Relaxed structures from a DFT study of the reaction O-H* + HfCl4 → O-HfCl3* + HCl (first ligand exchange) on hydroxylated anatase TiO2(001), with 4.7 terminal OH per nm²

They can include metastable forms and reference structures, such as a clean host or a free molecule. Learned potentials proposed many of the starting structures, and made any amorphous part.

A slab (Cl3H11HfO78Ti36), relaxed in r2SCAN+rVV10 with the first 63 atoms held:
129
Lattice="11.3252 0 0 0 11.3252 0 0 0 27.5" pbc="T T F"
H 8.209 0.358 6
H 1.219 0.565 6.51
H 5.074 3.08 6.616
O 7.602 0.597 6.709
H 11.316 2.146 6.725
O 0.296 0.587 6.818
O 3.492 0.589 6.821
H 3.692 1.567 6.768
H 7.426 2.144 6.76
O 11.254 3.138 6.788
O 4.137 3.077 6.883
O 7.269 3.125 6.881
O 0.017 5.879 7.621
O 3.733 5.895 7.627
O 7.56 5.909 7.598
O 11.28 9.149 7.622
O 3.805 9.166 7.598
O 7.571 9.197 7.658
Ti 11.31 4.165 8.206
Ti 3.755 10.856 8.22
Ti 7.536 10.867 8.233
Ti 3.772 4.221 8.28
Ti 7.527 4.213 8.252
Ti 11.322 10.812 8.269
Ti -0.001 7.499 8.414
Ti 3.772 7.538 8.405
Ti 7.549 7.511 8.417
O 5.666 11.151 8.643
O 1.909 3.917 8.657
O 9.411 4.004 8.693
O 9.453 11.131 8.65
O 5.644 4.198 8.778
O 5.663 7.532 8.775
O 9.434 7.519 8.785
O 1.884 7.566 8.78
O 1.871 10.9 8.752
O 3.765 3.738 10.233
O 7.541 3.722 10.218
O 11.323 3.737 10.187
O 7.551 11.246 10.197
O 11.315 11.25 10.237
O 3.781 11.277 10.204
O 3.774 7.502 10.328
O 7.546 7.479 10.333
O 11.324 7.494 10.337
Ti 1.874 3.714 10.639
Ti 9.431 3.734 10.633
Ti 5.655 11.305 10.639
Ti 9.438 11.298 10.65
Ti 5.659 3.75 10.664
Ti 1.887 7.501 10.727
Ti 5.658 7.518 10.728
Ti 9.437 7.509 10.728
Ti 1.89 11.271 10.658
O 1.876 1.839 11.058
O 5.665 1.846 11.059
O 9.434 1.844 11.06
O 1.883 5.615 11.093
O 5.657 5.631 11.125
O 9.435 5.617 11.103
O 1.894 9.389 11.119
O 5.66 9.404 11.093
O 9.427 9.398 11.096
O 1.892 11.287 12.642
O 5.662 11.286 12.608
O 9.431 11.3 12.642
O 1.875 3.723 12.67
O 5.652 3.73 12.693
O 9.447 3.735 12.682
O 1.886 7.496 12.702
O 5.648 7.515 12.696
O 9.432 7.522 12.662
Ti 1.886 9.402 13.042
Ti 5.657 9.411 13.033
Ti 9.431 9.423 13.029
Ti 1.892 1.834 13.105
Ti 5.66 1.83 13.086
Ti 9.447 1.872 13.105
Ti 1.876 5.577 13.117
Ti 5.652 5.59 13.123
Ti 9.426 5.618 13.09
O 3.773 9.436 13.435
O 7.545 9.417 13.431
O 11.32 9.433 13.426
O 7.56 1.838 13.517
O 11.322 1.838 13.54
O 3.78 1.855 13.523
O 0.001 5.636 13.546
O 7.537 5.618 13.536
O 3.753 5.632 13.576
O 5.679 1.415 14.976
O 1.904 1.545 15.031
O 9.438 6.063 14.972
O 1.882 9.411 14.986
O 5.657 9.396 14.985
O 9.435 9.351 14.979
O 9.424 1.702 15.096
O 5.662 5.778 15.104
O 1.843 5.702 15.15
Ti 11.319 9.414 15.343
Ti 3.77 9.394 15.355
Ti 7.546 9.383 15.353
Ti 0.019 1.426 15.526
Ti 3.793 1.363 15.5
Ti 7.553 1.382 15.475
Ti 3.772 6.026 15.54
Ti 7.554 6.071 15.503
Ti 11.299 6.073 15.505
O 0.056 7.738 16.099
O 3.733 7.704 16.097
O 7.508 7.752 16.149
O 7.593 11.037 16.119
O 11.284 11.047 16.12
O 3.769 10.998 16.167
O 3.985 2.449 16.864
O 0.177 2.508 16.906
O 7.215 2.52 16.884
O 7.924 4.973 16.864
H 3.931 3.447 16.984
H 7.656 4.011 16.968
O 3.837 4.967 17.031
H 9.702 4.979 16.989
O 10.696 5.026 16.972
H 6.319 2.47 17.258
H 3.259 5.209 17.787
Hf 0.214 3.663 18.48
Cl 1.548 5.623 18.937
Cl 9.5 3.551 19.57
Cl 1.584 2.231 19.726

A slab (Cl3H11HfO78Ti36), relaxed in r2SCAN+rVV10 with the first 63 atoms held:
129
Lattice="11.3252 0 0 0 11.3252 0 0 0 27.5" pbc="T T F"
H 8.209 0.358 6
H 1.219 0.565 6.51
H 5.074 3.08 6.616
O 7.602 0.597 6.709
H 11.316 2.146 6.725
O 0.296 0.587 6.818
O 3.492 0.589 6.821
H 3.692 1.567 6.768
H 7.426 2.144 6.76
O 11.254 3.138 6.788
O 4.137 3.077 6.883
O 7.269 3.125 6.881
O 0.017 5.879 7.621
O 3.733 5.895 7.627
O 7.56 5.909 7.598
O 11.28 9.149 7.622
O 3.805 9.166 7.598
O 7.571 9.197 7.658
Ti 11.31 4.165 8.206
Ti 3.755 10.856 8.22
Ti 7.536 10.867 8.233
Ti 3.772 4.221 8.28
Ti 7.527 4.213 8.252
Ti 11.322 10.812 8.269
Ti -0.001 7.499 8.414
Ti 3.772 7.538 8.405
Ti 7.549 7.511 8.417
O 9.453 11.131 8.65
O 5.666 11.151 8.643
O 1.91 3.917 8.657
O 9.411 4.004 8.693
O 5.644 4.198 8.778
O 5.663 7.532 8.775
O 9.434 7.519 8.785
O 1.884 7.566 8.78
O 1.871 10.9 8.752
O 3.765 3.738 10.233
O 7.541 3.722 10.218
O 11.323 3.737 10.187
O 7.551 11.246 10.197
O 11.315 11.25 10.237
O 3.781 11.277 10.204
O 3.774 7.502 10.328
O 7.546 7.479 10.333
O 11.324 7.494 10.337
Ti 1.874 3.714 10.639
Ti 9.431 3.734 10.633
Ti 5.655 11.305 10.639
Ti 9.438 11.298 10.65
Ti 5.659 3.75 10.664
Ti 1.887 7.501 10.727
Ti 5.658 7.518 10.728
Ti 9.437 7.51 10.728
Ti 1.89 11.271 10.658
O 1.876 1.839 11.058
O 5.665 1.846 11.06
O 9.434 1.844 11.06
O 1.883 5.615 11.093
O 5.657 5.632 11.125
O 9.435 5.617 11.103
O 1.894 9.389 11.119
O 5.66 9.404 11.093
O 9.427 9.398 11.096
O 5.665 11.296 12.624
O 9.439 11.289 12.641
O 1.877 3.716 12.669
O 5.658 3.72 12.693
O 9.434 3.722 12.68
O 1.92 7.503 12.682
O 5.648 7.524 12.692
O 9.405 7.511 12.672
O 1.874 11.288 12.655
Ti 1.892 9.409 13.037
Ti 5.66 9.418 13.03
Ti 9.426 9.414 13.027
Ti 5.658 1.843 13.108
Ti 1.882 1.853 13.108
Ti 9.429 1.865 13.105
Ti 1.909 5.598 13.1
Ti 5.654 5.597 13.115
Ti 9.407 5.606 13.103
O 11.321 9.33 13.42
O 3.774 9.432 13.434
O 7.544 9.391 13.431
O 3.765 1.814 13.546
O 7.559 1.805 13.534
O 11.317 1.788 13.535
O 3.776 5.597 13.538
O 7.531 5.595 13.549
O 11.324 5.613 13.507
O 5.677 1.616 15.048
O 1.901 5.91 15.037
O 9.427 5.966 15.012
O 1.88 9.431 14.988
O 9.437 9.409 14.98
O 5.66 9.482 14.987
O 1.854 1.73 15.085
O 9.447 1.742 15.093
O 5.639 5.886 15.07
Ti 11.32 9.341 15.324
Ti 11.315 6.013 15.426
Ti 7.546 9.405 15.352
Ti 3.772 9.459 15.352
Ti -0.001 1.434 15.512
Ti 7.544 1.42 15.528
Ti 3.772 1.456 15.543
Ti 3.778 6.115 15.518
Ti 7.542 6.083 15.525
O 11.308 11.087 16.019
O 0.018 7.72 16.102
O 3.765 7.79 16.113
O 7.519 7.797 16.145
O 7.612 11.082 16.124
O 3.733 11.077 16.154
O 11.286 4.624 16.55
O 3.829 2.499 16.938
O 7.59 5.007 16.896
O 7.494 2.466 17.025
H 3.844 3.49 17.042
H 7.473 4.017 17
O 3.744 5.068 17.018
O 11.283 2.146 17.328
H 3.223 5.263 17.809
H 11.129 1.401 17.926
H 7.944 2.259 17.864
Hf 11.028 4.042 18.389
Cl 10.178 6.108 19.108
Cl 1.784 4.006 19.45
Cl 9.392 2.699 19.551

A slab (Cl3H11HfO78Ti36), relaxed in r2SCAN+rVV10 with the first 63 atoms held:
129
Lattice="11.3252 0 0 0 11.3252 0 0 0 27.5" pbc="T T F"
H 8.209 0.358 6
H 1.219 0.565 6.51
H 5.074 3.08 6.616
O 7.602 0.597 6.709
H 11.316 2.146 6.725
O 0.296 0.587 6.818
O 3.492 0.589 6.821
H 3.692 1.567 6.768
H 7.426 2.144 6.76
O 11.254 3.138 6.788
O 4.137 3.077 6.883
O 7.269 3.125 6.881
O 0.017 5.879 7.621
O 3.733 5.895 7.627
O 7.56 5.909 7.598
O 11.28 9.149 7.622
O 3.805 9.166 7.598
O 7.571 9.197 7.658
Ti 11.31 4.165 8.206
Ti 3.755 10.856 8.22
Ti 7.536 10.867 8.233
Ti 3.772 4.221 8.28
Ti 7.527 4.213 8.252
Ti 11.322 10.812 8.269
Ti -0.001 7.499 8.414
Ti 3.772 7.538 8.405
Ti 7.549 7.511 8.417
O 5.666 11.151 8.643
O 1.909 3.917 8.657
O 9.411 4.004 8.693
O 9.453 11.131 8.65
O 5.644 4.198 8.778
O 5.663 7.532 8.775
O 9.434 7.519 8.785
O 1.884 7.566 8.78
O 1.871 10.9 8.752
O 3.765 3.738 10.233
O 7.541 3.722 10.218
O 11.323 3.737 10.187
O 7.551 11.246 10.197
O 11.315 11.25 10.237
O 3.781 11.277 10.204
O 3.774 7.502 10.328
O 7.546 7.479 10.333
O 11.324 7.494 10.337
Ti 1.874 3.714 10.639
Ti 9.431 3.734 10.633
Ti 5.655 11.305 10.639
Ti 9.438 11.298 10.65
Ti 5.659 3.75 10.664
Ti 1.887 7.501 10.727
Ti 5.658 7.518 10.728
Ti 9.437 7.509 10.728
Ti 1.89 11.271 10.658
O 1.876 1.839 11.058
O 5.665 1.846 11.059
O 9.434 1.844 11.06
O 1.883 5.615 11.093
O 5.657 5.631 11.125
O 9.435 5.617 11.103
O 1.894 9.389 11.119
O 5.66 9.404 11.093
O 9.427 9.398 11.096
O 1.877 11.273 12.619
O 5.659 11.299 12.623
O 9.449 11.302 12.643
O 1.872 3.718 12.675
O 5.671 3.728 12.691
O 9.43 3.729 12.68
O 1.897 7.498 12.695
O 5.657 7.524 12.696
O 9.411 7.518 12.676
Ti 1.883 9.397 13.04
Ti 5.661 9.418 13.032
Ti 9.429 9.422 13.03
Ti 1.888 1.825 13.066
Ti 5.665 1.846 13.1
Ti 9.442 1.874 13.11
Ti 1.88 5.584 13.121
Ti 5.661 5.598 13.121
Ti 9.414 5.612 13.111
O 3.77 9.441 13.436
O 11.32 9.383 13.43
O 7.544 9.459 13.428
O 0 1.822 13.531
O 3.772 1.85 13.498
O 11.312 5.619 13.537
O 7.57 1.829 13.556
O 3.772 5.619 13.564
O 7.529 5.622 13.551
O 1.885 1.376 14.946
O 5.638 1.58 15.027
O 9.406 5.964 15.032
O 1.881 9.427 14.994
O 5.659 9.417 14.983
O 9.431 9.391 14.977
O 9.492 1.75 15.118
O 1.88 5.816 15.086
O 5.658 5.828 15.104
Ti 11.316 9.384 15.347
Ti 3.771 9.42 15.351
Ti 7.546 9.464 15.352
Ti 0.027 1.395 15.491
Ti 3.77 1.376 15.463
Ti 7.552 1.474 15.53
Ti 3.771 6.065 15.533
Ti 7.536 6.123 15.543
Ti 11.298 6.061 15.501
O 3.751 7.738 16.108
O 0.017 7.757 16.137
O 7.528 7.794 16.128
O 7.577 11.083 16.137
O 11.266 11.061 16.1
O 3.791 11.029 16.162
O 3.452 2.514 16.794
O 11.12 4.932 16.847
O 0.674 2.453 16.948
H 1.666 2.51 16.935
O 7.4 2.581 16.857
H 3.682 3.478 16.955
H 7.443 3.566 17.026
O 3.792 5.018 17.048
O 7.635 5.107 17.056
H 3.371 5.261 17.883
H 8.144 5.356 17.852
Hf 11.089 3.777 18.414
Cl 9.761 1.883 18.848
Cl 1.783 4.007 19.575
Cl 9.649 5.308 19.559
